Relaxed structures: amorphous Ge50In16S21Te13

A learned potential made each cell by melting and quenching, and DFT then relaxed it at 0 K.

A cell of the glass, with its volume free (Ge50In16S21Te13), relaxed in r2SCAN+rVV10:
100
Lattice="13.6975 0 0 0 13.6975 0 0 0 13.6975" pbc="T T T"
Ge 1.814 3.225 0.104
Ge 6.409 4.24 0.052
Ge 9.716 6.74 0.228
Ge 4.858 6.111 0.268
Te 12.449 9.519 0.345
Ge 3.461 9.672 0.47
Ge 5.926 12.521 0.491
Ge 12.177 0.52 0.589
Te 10.444 3.069 0.719
S 10.199 12.824 0.709
Ge 8.596 0.938 1.055
Ge 8.455 4.874 1.218
Ge 2.891 5.126 1.205
Ge 1.524 11.199 1.188
S 5.55 2.569 1.321
S 1.375 6.747 1.543
Ge 11.763 7.175 1.529
Te 3.446 13.246 1.504
Ge 5.008 8.119 1.692
Ge 7.216 9.176 1.774
S 0.375 2.945 1.885
Ge 6.956 11.47 2.49
S 13.179 13.33 2.486
In 13.269 5.222 3.046
Ge 3.417 4.126 3.428
Ge 7.782 5.792 3.433
S 1.413 10.224 3.397
S 9.216 1.284 3.452
Ge 10.773 8.254 3.538
In 3.055 1.485 3.738
Ge 13.384 1.547 3.69
Ge 8.363 8.155 3.678
Te 11.43 10.849 3.734
In 11.15 3.276 3.833
In 1.979 7.673 3.872
S 4.552 7.684 3.897
Ge 4.971 11.364 4.025
In 8.941 12.468 4.032
Ge 5.492 5.177 4.411
Te 5.556 0.316 4.518
S 1.811 5.151 4.654
S 9.246 4.804 4.836
In 7.394 2.806 4.882
Ge 2.452 11.318 5.223
Ge 1.28 0.064 5.279
Ge 11.597 7.537 5.79
S 0.229 7.911 5.981
Ge 8.032 8.991 5.966
Ge 6.161 10.625 6.117
Ge 12.522 0.032 6.395
Ge 11.905 11.175 6.353
Ge 0.485 10.187 6.491
Te 11.907 3.064 6.7
S 2.423 1.535 6.773
Te 9.022 13.356 6.822
Ge 5.374 5.535 6.919
Ge 10.361 9.338 6.999
Te 4.221 9.203 7.126
In 4.983 0.735 7.32
In 0.833 4.792 7.315
Ge 11.177 5.621 7.37
Ge 7.13 7.259 7.488
Ge 6.735 12.418 7.679
Ge 5.925 3.263 7.831
S 8.207 3.323 7.837
S 3.334 5.906 7.778
Ge 8.794 5.55 8.249
S 13.066 0.052 8.697
S 0.82 10.088 8.758
S 12.681 6.316 8.962
In 1.575 1.181 9.126
In 10.412 1.656 9.08
Ge 9.952 9.056 9.396
Ge 7.512 8.735 9.491
In 3.365 10.204 9.633
Te 3.638 13.146 9.905
S 1.484 3.527 10.045
Te 6.652 11.186 10
S 5.265 3.217 10.12
In 3.536 5.146 10.17
Te 10.347 11.564 10.264
In 13.207 11.573 10.392
Ge 11.513 7.496 10.52
Ge 8.396 5.573 10.706
Te 8.043 1.18 11.318
Ge 7.109 3.619 11.455
Ge 7.016 7.498 11.49
Ge 13.238 8.994 11.515
S 1.204 7.447 11.581
Ge 10.964 3.229 11.665
Ge 4.631 6.963 11.728
Ge 10.533 5.701 11.879
Ge 3.012 8.765 11.879
In 5.442 0.403 11.996
In 13.588 2.848 12.013
Te 0.417 13.491 12.346
In 9.96 10.674 12.974
S 5.181 10.69 13.062
Ge 8.283 8.626 13.329
Ge 3.828 1.744 13.648

A cell of the glass, with its volume free (Ge50In16S21Te13), relaxed in r2SCAN+rVV10:
100
Lattice="13.6589 0 0 0 13.6589 0 0 0 13.6589" pbc="T T T"
Te 8.403 0.739 0.172
Ge 13.632 0.892 0.371
S 8.214 4.638 0.359
Te 10.648 8.541 0.617
Ge 7.205 11.547 0.565
Ge 9.746 2.971 0.732
Te 2.015 6.111 1.5
S 6.81 7.719 1.709
S 11.675 5.22 1.784
Ge 5.048 6.099 1.826
In 9.187 6.47 1.79
Te 1.246 10.101 1.8
Te 4.88 12.344 1.829
S 1.411 0.202 2.111
In 2.158 2.675 2.267
In 4.026 9.69 2.291
S 8.46 10.975 2.443
Ge 11.722 2.991 2.587
In 9.539 13.204 2.557
S 4.561 2.318 2.657
S 12.002 12.644 2.65
Ge 0.589 7.792 2.874
In 6.479 4.157 3.147
S 7.61 1.773 3.548
Ge 12.655 10.526 3.601
Ge 12.312 6.502 3.729
In 5.216 0.366 4.273
In 0.056 0.545 4.275
Te 0.446 3.475 4.265
Te 8.883 5.56 4.52
Te 10.688 8.777 4.473
Ge 10.576 3.627 4.82
Ge 4.457 8.946 4.86
Te 7.007 8.449 5.105
S 9.629 13.451 5.169
S 2.537 0.076 5.311
S 3.312 4.958 5.302
Ge 1.047 8.032 5.328
Ge 8.832 1.913 5.435
Ge 8.343 11.099 5.363
Ge 5.543 4.494 5.671
Ge 3.247 7.123 5.933
Ge 0.285 10.429 5.88
Ge 6.121 12.227 6.069
S 5.293 2.303 6.426
In 11.94 13.51 6.398
Ge 4.258 10.675 6.611
Ge 2.144 11.913 6.602
Ge 13.148 6.545 6.673
Ge 11.822 4.451 6.819
In 2.45 2.459 6.873
Ge 11.386 8.212 6.975
Ge 7.364 1.854 7.463
Ge 7.198 7.799 7.663
Ge 6.243 5.537 7.838
S 9.144 11.038 7.795
In 13.375 2.74 8.034
Ge 12.691 9.97 7.978
Ge 6.304 13.327 8.243
Ge 9.536 7.491 8.334
Ge 11.256 11.872 8.345
S 11.056 1.541 8.374
Ge 3.218 7.171 8.355
Ge 10.149 5.103 8.645
Ge 7.915 3.921 8.739
Ge 3.982 9.474 8.815
Ge 0.849 6.64 8.864
Ge 1.924 12.476 9.035
S 4.549 5.626 9.348
Ge 6.302 9.223 9.45
Ge 7.53 11.43 9.463
Ge 4.145 13.53 9.555
Ge 0.372 8.918 9.765
Te 3.585 2.444 9.898
Ge 11.334 13.64 10.139
Ge 2.302 10.394 10.337
Ge 0.241 0.12 10.379
Ge 0.996 2.52 10.379
Ge 9.529 8.474 10.606
Ge 0.408 5.029 10.736
Ge 11.54 5.183 10.748
In 8.603 0.665 10.778
S 7.367 3.273 10.825
Ge 7.255 7.956 11.357
Te 9.312 11.005 11.439
Te 5.213 12.477 11.706
In 6.755 5.443 11.934
S 13.158 8.724 11.871
Ge 11.261 7.455 11.963
Te 11.391 3.01 12.222
In 2.841 6.952 12.182
S 0.927 12.963 12.407
Ge 3.002 11.097 12.734
In 4.806 1.919 13.299
S 4.704 5.119 13.348
S 4.384 8.998 13.408
In 12.204 11.473 13.368
S 1.52 2.683 13.482
In 13.627 4.821 13.503
Ge 6.687 9.121 13.492

A cell of the glass, with its volume free (Ge50In16S21Te13), relaxed in r2SCAN+rVV10:
100
Lattice="13.6162 0 0 0 13.6162 0 0 0 13.6162" pbc="T T T"
S 7.667 5.696 0.051
S 4.671 3.472 0.251
S 3.583 10.768 0.491
Ge 11.149 5.825 0.642
Ge 9.238 7.316 0.592
Ge 8.082 12.616 0.776
Te 11.288 10.956 0.991
Ge 13.544 9.39 1.19
Te 5.555 13.563 1.316
Ge 12.711 0.946 1.378
Ge 1.168 3.907 1.501
S 6.388 9.353 1.482
Te 3.395 7.119 1.597
Ge 1.428 0.065 1.693
In 5.761 5.268 1.734
Ge 8.63 2.429 1.857
Ge 12.826 7.13 1.996
Ge 10.423 4.16 2.304
Ge 12.631 3.09 2.483
Ge 2.377 2.156 2.682
Ge 11.292 13.088 2.686
Ge 8.914 0.109 2.786
Ge 1.308 5.93 2.77
In 8.419 8.413 2.804
In 5.135 11.233 3.049
S 6.968 3.421 3.137
In 4.94 1.894 3.336
Ge 2.344 12.168 3.405
Te 0.801 10.014 3.597
In 3.672 8.946 3.838
S 11.532 7.493 3.85
S 9.311 10.474 3.965
Te 6.429 6.995 4.231
Ge 7.576 12.106 4.25
Ge 10.532 5.515 4.443
Ge 12.78 2.412 4.892
Ge 1.574 2.615 4.934
Ge 11.848 0.1 5.104
Ge 1.739 5.111 5.097
Ge 4.168 5.479 5.697
Ge 8.518 6.293 5.691
Ge 1.817 12.616 5.775
S 9.857 0.664 5.996
S 5.014 1.305 5.954
Ge 2.511 8.422 6.19
Ge 9.762 10.228 6.235
Ge 11.745 4.262 6.255
Te 8.05 3.852 6.507
Ge 8.572 12.474 6.542
Ge 2.739 1.194 6.552
Te 5.356 10.872 6.594
Ge 13.122 12.26 6.579
Ge 12.181 9.999 6.765
Ge 0.119 5.559 6.921
Ge 0.155 8.018 6.91
Ge 2.794 10.758 7.048
Ge 8.52 8.273 7.278
In 5.203 3.622 7.394
S 3.891 7.033 7.486
Ge 10.15 3.764 8.129
In 6.56 12.964 8.322
In 2.281 5.08 8.535
Te 13.142 1.947 8.599
In 6.342 9.176 8.691
S 10.14 7.824 8.804
Ge 13.441 12.977 8.914
In 2.383 2.245 8.997
S 0.884 8.632 9.141
Ge 10.18 1.455 9.224
Te 7.441 1.799 9.396
In 11.938 9.695 9.4
In 2.259 11.615 9.519
S 4.129 13.47 9.501
In 9.607 5.63 9.937
S 7.501 11.203 9.974
S 11.453 12.208 9.988
S 7.023 6.047 10.097
Ge 5.519 4.175 10.156
Te 4.299 9.528 10.74
Te 13.518 5.108 10.963
Te 3.574 5.906 11.12
Ge 0.464 7.718 11.23
S 2.26 1.772 11.486
Ge 5.828 11.558 11.58
Ge 10.508 2.504 11.664
Ge 4.424 0.314 11.776
S 12.125 8.735 11.753
Ge 11.137 4.882 12.005
S 1.156 11.6 12.004
Ge 5.905 2.504 12.114
Ge 6.407 7.206 12.11
Te 8.806 8.869 12.119
In 12.301 12.316 12.312
S 8.625 13.584 12.466
S 12.357 1.22 12.728
In 2.267 3.945 12.71
Ge 8.336 2.207 12.928
In 1.996 9.132 13.029
Ge 2.726 12.731 13.348
Ge 7.188 10.533 13.404

A cell of the glass, with its volume free (Ge50In16S21Te13), relaxed in r2SCAN+rVV10:
100
Lattice="13.5783 0 0 0 13.5783 0 0 0 13.5783" pbc="T T T"
Ge 4.794 11.17 0.109
Ge 10.312 5.54 0.176
In 12.388 8.668 0.218
S 5.659 9.018 0.17
Ge 6.522 4.975 0.361
Ge 4.003 5.421 0.604
S 0.699 6.653 0.585
Ge 2.811 7.638 0.585
Ge 11.848 0.655 0.67
Ge 9.44 1.274 0.896
Ge 7.797 8.586 1.151
S 10.866 10.805 1.199
Ge 8.485 11.059 1.172
Ge 9.499 3.642 1.496
Ge 1.293 3.289 2.105
Ge 2.461 13.032 2.147
In 5.927 1.828 2.269
Te 11.095 7.048 2.265
Ge 1.094 10.987 2.314
S 7.444 4.272 2.379
Te 5.02 12.105 2.621
Ge 2.441 8.931 2.722
S 8.727 0.487 2.85
Te 3.624 4.143 2.888
Ge 12.416 0.2 3.08
S 11.033 3.434 3.116
In 13.261 5.204 3.099
S 6.87 7.791 3.082
Ge 1.113 1.182 3.33
Ge 12.519 11.304 3.566
In 4.908 9.291 3.658
S 0.971 7.667 3.971
Ge 10.444 1.327 4.263
Te 8.827 10.956 4.503
In 11.385 8.915 5.03
Ge 6.499 1.693 5.335
S 5.243 6.388 5.294
Ge 2.43 1.257 5.401
Ge 9.015 4.009 5.401
In 7.927 8.249 5.575
In 12.948 4.801 5.877
Te 4.61 13.331 5.867
S 10.488 5.729 6.03
Ge 2.562 10.539 6.015
Ge 1.901 8.014 6.099
S 5.534 9.704 6.136
Ge 6.871 5.151 6.274
Te 13.445 11.548 6.276
Ge 6.973 11.563 6.4
In 10.398 12.823 6.398
Ge 3.373 6.08 6.506
Te 12.464 2.002 6.637
In 2.84 3.52 6.675
S 5.539 3.291 6.8
Ge 0.894 0.295 7.018
S 7.87 0.858 7.139
Ge 8.978 2.823 7.665
S 0.151 5.13 8.25
S 12.261 8.559 8.166
Ge 0.67 7.307 8.256
S 7.178 6 8.375
In 10.331 6.75 8.441
Ge 8.391 8.611 8.388
Te 9.166 11.185 8.611
S 3.707 6.494 8.701
In 5.39 8.696 8.691
Te 2.563 10.098 8.676
Ge 11.044 2.364 9.039
In 6.03 1.474 9.154
Te 3.004 2.455 9.409
Ge 7.401 3.911 9.427
Ge 1.314 0.464 9.468
Te 5.49 12.239 9.936
Ge 10.844 4.666 10.051
Ge 12.575 9.496 10.305
Ge 2.83 12.154 10.286
Ge 12.548 0.818 10.403
In 5.002 4.92 10.53
In 11.238 11.98 10.522
Te 8.982 0.846 10.603
Ge 0.878 7.844 10.682
S 8.802 4.422 11.149
In 8.442 8.637 11.11
In 5.543 7.668 11.43
S 11.049 8.253 11.579
Ge 2.977 8.459 11.762
Ge 0.631 5.776 12.022
Ge 2.796 4.446 12.169
Ge 12.051 4.567 12.19
S 8.395 11.104 12.28
Ge 2.593 10.795 12.385
Ge 6.517 12.436 12.407
Ge 12.791 2.17 12.535
Ge 7.628 1.145 12.801
S 6.072 2.882 12.893
Ge 8.202 6.677 13.038
Ge 11.839 12.074 13.121
Te 2.951 0.456 13.304
Ge 1.528 2.639 13.302
Ge 0.398 10.812 13.545

A cell of the glass, with its volume free (Ge50In16S21Te13), relaxed in r2SCAN+rVV10:
100
Lattice="13.6467 0 0 0 13.6467 0 0 0 13.6467" pbc="T T T"
S 7.336 2.148 0.017
Te 4.451 13.492 0.001
In 4.167 2.677 0.148
In 0.109 2.831 0.105
Ge 4.716 5.368 0.103
Te 1.275 9.107 0.175
Ge 11 0.536 0.587
S 13.195 0.22 0.875
Ge 2.447 5.737 1.139
Ge 8.655 7.986 1.094
Ge 10.669 6.481 1.194
Ge 8.043 10.415 1.187
Ge 5.542 10.563 1.335
S 9.678 4.443 1.604
S 2.268 1.947 1.934
S 6.013 4.994 1.947
Te 11.725 10.397 2.216
Ge 4.963 12.703 2.447
Ge 6.927 6.992 2.501
Ge 5.078 8.6 2.693
Ge 9.443 11.713 2.708
Ge 9.721 0.606 2.841
Ge 1.833 3.975 2.762
Ge 12.677 6.649 2.772
Ge 0.969 8.758 2.835
In 7.489 2.563 2.917
Te 2.199 11.238 2.883
Ge 2.992 7.362 2.957
S 6.967 13.404 3.207
Te 12.916 4.034 3.328
In 13.346 12.676 3.287
In 3.54 0.664 4.046
S 11.463 0.483 4.388
S 7.649 6.613 4.626
S 1.106 0.802 4.804
S 11.634 7.427 4.774
S 5.528 9.44 4.821
S 9.062 10.782 4.803
Ge 2.981 4.144 4.911
In 9.085 4.079 5.042
Te 5.136 2.746 5.137
Ge 3.36 6.532 5.278
In 0.103 8.772 5.429
In 6.965 12.226 5.51
Ge 3.073 10.769 5.591
S 12.937 11.204 5.617
Ge 5.752 7.31 5.681
S 4.45 12.662 6.016
In 10.479 12.483 6.085
Ge 11.222 5.662 6.27
S 8.443 0.484 6.372
Ge 1.553 3.382 6.752
Ge 2.222 8.005 7.003
Ge 0.904 0.819 7.129
Ge 0.971 11.817 7.098
Ge 13.44 5.113 7.384
S 6.43 7.331 7.805
Te 11.987 1.663 8.023
Ge 10.404 7.309 8.023
S 7.185 11.239 7.999
Te 8.464 3.616 8.158
Te 3.464 4.094 8.427
S 10.907 11.601 8.421
In 8.408 9.029 8.479
Ge 0.742 6.951 8.745
In 4.295 8.624 8.676
In 3.544 13.63 8.727
In 8.392 0.018 8.898
Ge 13.374 10.727 9.025
Ge 5.046 11.128 9.034
Ge 12.348 8.368 9.21
Ge 13.087 3.743 9.337
In 6.008 3.114 9.576
Ge 9.458 5.536 9.675
S 6.017 0.619 9.887
Ge 10.97 13.478 9.907
Ge 1.706 3.864 10.394
Te 1.87 9.493 10.427
Ge 4.306 6.928 10.728
Ge 11.441 4.669 10.905
Ge 1.907 6.299 10.928
Ge 8.884 9.345 11.136
Te 13.637 12.466 11.102
S 5.93 10.854 11.17
Ge 2.75 11.866 11.222
Ge 5.603 4.938 11.385
Ge 11.315 8.595 11.47
Te 2.305 1.716 11.628
Ge 7.951 5.62 11.66
Te 10.674 2.399 12.048
In 6.923 13.497 12.256
Ge 11.869 6.458 12.625
Ge 7.524 7.837 12.561
Ge 8.559 11.406 12.604
Ge 4.309 10.3 12.798
S 10.599 12.411 12.777
Ge 4.984 7.867 12.935
In 12.423 10.478 12.989
Ge 0.721 6.629 13.091
Ge 8.782 3.819 13.232

A cell of the glass, with its volume free (Ge50In16S21Te13), relaxed in r2SCAN+rVV10:
100
Lattice="13.6612 0 0 0 13.6612 0 0 0 13.6612" pbc="T T T"
In 11.634 7.594 0.026
Ge 4.553 2.402 0.142
In 9.38 10.641 0.373
Ge 11.49 3.199 0.507
Ge 3.803 0.119 0.582
Ge 6.948 2.625 0.599
Ge 13.376 11.359 0.925
In 1.153 0.03 1.16
Ge 1.319 4.438 1.266
Ge 13.628 2.421 1.507
Ge 7.198 12.27 1.534
S 8.216 7.868 1.613
Ge 13.237 8.852 1.704
Ge 3.652 3.901 1.838
Ge 4.83 6.072 1.896
Ge 10.069 6.523 1.938
Ge 2.911 7.643 1.886
S 10.834 0.464 2.216
S 5.363 0.007 2.277
Ge 10.02 4.109 2.318
Ge 0.725 6.623 2.299
Ge 11.229 11.816 2.574
Ge 8.008 2.827 2.827
Te 2.68 10.122 2.812
Ge 8.663 0.336 2.924
Ge 7.269 8.198 3.687
S 12.199 9.198 3.726
Ge 13.304 2.655 3.885
Te 7.031 10.811 3.861
Ge 3.504 2.711 4.049
Ge 10.859 7.44 4.082
Ge 5.665 6.354 4.17
Te 2.242 0.366 4.26
Ge 11.287 3.872 4.406
Ge 6.954 4.25 4.746
Ge 1.015 6.312 4.747
In 4.671 12.49 4.656
Ge 1.533 3.919 4.858
Te 12.579 12.117 5.09
S 9.028 8.283 5.195
Ge 3.525 10.08 5.33
Ge 8.673 0.197 5.408
Ge 12.441 0.989 5.433
Ge 12.239 5.934 5.413
In 3.463 7.348 5.533
Ge 5.315 2.745 5.752
Ge 10.287 2.057 5.884
Ge 6.307 0.49 6.039
S 8.378 4.61 6.462
In 9.924 11.826 6.651
Ge 1.669 10.468 6.983
Ge 1.798 3.389 7.248
S 13.604 8.971 7.277
Ge 0.233 1.447 7.354
In 8.05 6.964 7.357
Te 6.709 10.662 7.53
Ge 11.766 5.343 7.718
Ge 1.055 12.799 7.77
Ge 4.252 3.496 7.906
Te 4.039 6.195 8.099
Ge 10.735 3.081 8.157
In 11.269 9.792 8.178
Ge 6.027 13.074 8.264
Te 3.445 0.058 8.766
Te 0.535 5.27 8.769
S 2.912 9.879 8.832
S 12.61 2.087 9.119
Te 10.43 7.059 9.06
In 6.089 7.983 9.192
Te 9.53 13.173 9.311
In 1.224 8.108 9.433
Ge 8.669 10.587 9.505
S 13.564 12.079 9.558
Ge 5.559 2.455 9.976
S 9.647 3.592 10.228
Ge 1.798 2.726 10.817
Ge 7.401 4.216 10.851
Ge 5.298 10.019 10.884
In 11.554 10.153 10.948
In 6.647 13.407 10.863
S 7.335 6.492 11.018
In 2.41 12.194 11.025
In 12.415 0.15 11.065
S 7.416 10.953 11.443
Te 2.883 6.539 11.576
S 0.026 8.82 11.624
S 4.103 3.21 11.669
S 1.185 0.766 12.034
In 10.537 1.906 12.067
Te 12.291 5.162 12.344
S 9.875 8.707 12.293
Ge 1.221 4.634 12.5
S 4.622 12.632 12.475
Ge 1.37 10.368 12.705
S 11.815 11.891 12.848
Te 8.219 0.605 13.071
S 7.896 4.334 13.121
S 5.242 9.059 13.099
Ge 3.011 8.54 13.278
In 6.361 6.663 13.435
